Relaxed structures: Immm Na2PtO2(001) on C2/c SrAl4O7(001)

4 cells of Na2PtO2(001) on 1 of SrAl4O7(001), with [2-10] along [1-10]; the film is strained by +3.7% and −0.7% in the plane and −1.1% along its normal. The learned potential PET-MAD placed the film on the substrate, for up to three pairs of terminations. DFT then relaxed up to 6 Å on each side of the interface, with the rest of the substrate held and the rest of the film rigid, and the same atoms of each slab alone.

The interface (28 Al, 32 Na, 81 O, 16 Pt and 7 Sr atoms), relaxed in r2SCAN+rVV10:
164
Lattice="7.9122 0 0 2.7804 7.4076 0 0 0 50.4" pbc="T T F"
O 5.513 3.321 7.149
O 0.532 1.314 7.308
O 4.461 6.036 7.665
O 9.415 6.733 7.743
Sr 5.153 1.319 7.918
Al 3.205 7.108 7.951
Al 1.596 2.304 8.105
Al 5.341 4.657 8.165
O 1.522 3.929 8.513
Al 8.683 5.45 8.566
O 6.952 5.383 8.799
O 2.767 1.572 9.15
O 4.817 4.062 9.803
O 3.344 7.302 9.846
O 6.145 1.507 10.25
Al 2.119 0.539 10.437
O 8.833 5.983 10.402
Al 7.032 5.622 10.566
Al 6.975 0.094 10.75
Sr 2.61 3.799 10.755
Al 5.638 3.017 10.917
O 6.074 6.898 11.155
O 6.924 4.131 11.524
O 1.726 1.633 11.77
O 4.561 2.734 12.274
O 7.341 0.217 12.537
O 2.946 4.882 12.922
Al 0.644 1.4 13.116
Al 7.205 4.337 13.276
Sr 3.811 0.555 13.354
O 8.051 5.855 13.354
Al 9.769 6.114 13.432
Al 4.132 3.816 13.592
O 7.976 2.885 13.786
O 5.666 4.538 14.17
O 1.507 0.618 14.433
O 3.533 2.873 14.933
O 10.066 6.361 15.196
O 4.976 0.606 15.581
Al 3.688 7.082 15.775
Al 5.962 4.785 15.935
Sr 1.229 2.936 16.013
O 7.681 5.043 16.013
Al 8.527 6.562 16.09
Al 4.395 2.091 16.251
O 4.874 6.017 16.444
O 5.61 3.274 16.829
O 0.478 0.757 17.092
O 3.302 1.861 17.592
O 8.862 6.752 17.855
O 1.686 4.009 18.24
Al 7.297 0.527 18.434
Al 5.945 3.464 18.594
O 6.791 4.983 18.672
Al 8.51 5.241 18.749
Sr 5.331 7.09 18.672
Al 2.872 2.943 18.91
O 6.716 2.012 19.103
O 4.406 3.665 19.488
O 3.066 7.029 19.635
O 2.19 1.988 20.226
O 8.807 5.498 20.532
O 6.433 7.135 20.856
Al 2.473 6.221 21.034
Al 4.699 3.967 21.229
Al 3.099 1.208 21.509
O 6.386 4.242 21.502
Al 7.275 5.748 21.454
Sr 7.934 2.292 21.609
O 3.648 5.199 21.825
O 4.101 2.566 22.098
O 7.394 0.005 22.288
O 2.232 1.233 23.072
O 7.738 6.243 23.063
Al 6.157 0.065 23.505
Al 2.9 2.897 23.453
O 9.288 3.75 23.649
O 6.273 1.733 23.966
Sr 4.097 6.375 23.969
Al 8.35 4.996 24.482
O 3.999 3.505 24.703
Al 5.739 3.123 24.822
O 6.591 4.659 24.816
O 9.341 6.482 24.892
Na 7.235 0.791 26.184
Na 2.245 2.859 26.184
Na 7.363 6.533 26.374
O 8.699 4.576 26.484
O 5.998 2.7 26.589
O 3.586 6.511 26.577
O 3.319 0.938 26.675
Na 4.774 4.65 26.716
Pt 7.422 3.626 27.792
Pt 2.18 5.497 27.765
Pt 4.706 1.776 27.903
Pt 4.853 7.352 27.916
O 8.772 4.53 29.038
O 6.13 2.694 29.135
O 3.495 6.32 29.127
O 3.441 0.847 29.217
Na 7.382 0.816 29.485
Na 2.13 2.677 29.488
Na 7.479 6.381 29.518
Na 4.813 4.515 29.59
Na 7.446 3.602 30.817
Na 2.179 5.442 30.811
Na 4.779 1.757 30.869
Na 4.859 7.303 30.855
O 0.799 1.749 31.216
O 3.467 3.6 31.221
O 6.153 5.448 31.22
O 8.825 7.295 31.217
Pt 7.376 0.821 32.496
Pt 2.137 2.673 32.496
Pt 4.81 4.525 32.496
Pt 7.483 6.377 32.496
O 0.798 1.748 33.782
O 3.471 3.6 33.782
O 6.145 5.452 33.782
O 8.818 7.304 33.782
Na 4.755 1.748 34.131
Na 7.428 3.6 34.131
Na 2.189 5.452 34.131
Na 4.862 7.304 34.131
Na 7.375 0.821 35.485
Na 2.136 2.673 35.485
Na 4.809 4.525 35.485
Na 7.482 6.377 35.485
O 3.418 0.821 35.834
O 6.092 2.672 35.834
O 8.765 4.524 35.834
O 3.526 6.376 35.834
Pt 4.757 1.747 37.119
Pt 7.43 3.599 37.119
Pt 2.191 5.451 37.119
Pt 4.864 7.303 37.119
O 3.418 0.822 38.405
O 6.091 2.674 38.405
O 8.764 4.526 38.405
O 3.525 6.378 38.405
Na 7.376 0.823 38.788
Na 2.137 2.675 38.788
Na 4.81 4.527 38.788
Na 7.483 6.379 38.788
Na 4.75 1.746 40.096
Na 7.423 3.598 40.096
Na 2.184 5.45 40.096
Na 4.857 7.301 40.096
O 0.801 1.751 40.515
O 3.474 3.603 40.515
O 6.147 5.455 40.515
O 8.82 7.306 40.515
Pt 7.378 0.822 41.802
Pt 2.139 2.674 41.802
Pt 4.812 4.526 41.802
Pt 7.485 6.378 41.802
O 0.8 1.751 43.063
O 3.473 3.603 43.063
O 6.146 5.455 43.063
O 8.819 7.307 43.063
Na 4.746 1.745 43.248
Na 7.419 3.597 43.248
Na 2.18 5.449 43.248
Na 4.853 7.301 43.248

The strained slab of Immm Na2PtO2(001) alone (32 Na, 32 O and 16 Pt atoms), relaxed in r2SCAN+rVV10:
80
Lattice="7.9122 0 0 2.7804 7.4076 0 0 0 30.24" pbc="T T F"
Na 7.348 0.826 6.698
Na 2.109 2.677 6.699
Na 4.78 4.529 6.699
Na 7.455 6.381 6.698
O 3.402 0.834 6.868
O 6.075 2.686 6.868
O 8.748 4.537 6.868
O 3.509 6.39 6.868
Pt 4.745 1.75 8.138
Pt 7.418 3.602 8.138
Pt 2.179 5.454 8.138
Pt 4.852 7.306 8.138
O 3.417 0.813 9.43
O 6.089 2.665 9.43
O 8.763 4.517 9.43
O 3.523 6.369 9.43
Na 7.372 0.814 9.837
Na 2.134 2.665 9.837
Na 4.808 4.519 9.838
Na 7.482 6.37 9.837
Na 4.754 1.74 11.139
Na 7.427 3.592 11.139
Na 2.188 5.444 11.139
Na 4.861 7.296 11.139
O 0.798 1.739 11.526
O 3.471 3.591 11.526
O 6.144 5.443 11.526
O 8.818 7.295 11.526
Pt 7.374 0.813 12.805
Pt 2.135 2.665 12.805
Pt 4.809 4.517 12.805
Pt 7.482 6.369 12.805
O 0.797 1.74 14.091
O 3.47 3.592 14.091
O 6.143 5.444 14.091
O 8.816 7.296 14.091
Na 4.753 1.74 14.439
Na 7.426 3.592 14.439
Na 2.187 5.444 14.439
Na 4.86 7.296 14.439
Na 7.373 0.813 15.794
Na 2.134 2.665 15.794
Na 4.807 4.517 15.794
Na 7.48 6.369 15.794
O 3.417 0.812 16.143
O 6.09 2.664 16.143
O 8.763 4.516 16.143
O 3.524 6.368 16.143
Pt 4.755 1.739 17.428
Pt 7.428 3.591 17.428
Pt 2.189 5.442 17.428
Pt 4.862 7.294 17.428
O 3.416 0.814 18.714
O 6.089 2.666 18.714
O 8.762 4.518 18.714
O 3.523 6.37 18.714
Na 7.374 0.815 19.096
Na 2.135 2.667 19.096
Na 4.809 4.519 19.096
Na 7.482 6.371 19.096
Na 4.748 1.738 20.405
Na 7.422 3.59 20.405
Na 2.183 5.441 20.405
Na 4.856 7.293 20.405
O 0.799 1.743 20.824
O 3.472 3.595 20.824
O 6.145 5.446 20.824
O 8.818 7.298 20.824
Pt 7.376 0.814 22.111
Pt 2.137 2.666 22.111
Pt 4.811 4.518 22.111
Pt 7.484 6.37 22.111
O 0.798 1.743 23.372
O 3.471 3.595 23.372
O 6.145 5.447 23.372
O 8.818 7.299 23.372
Na 4.744 1.737 23.557
Na 7.417 3.589 23.557
Na 2.178 5.441 23.557
Na 4.852 7.293 23.557
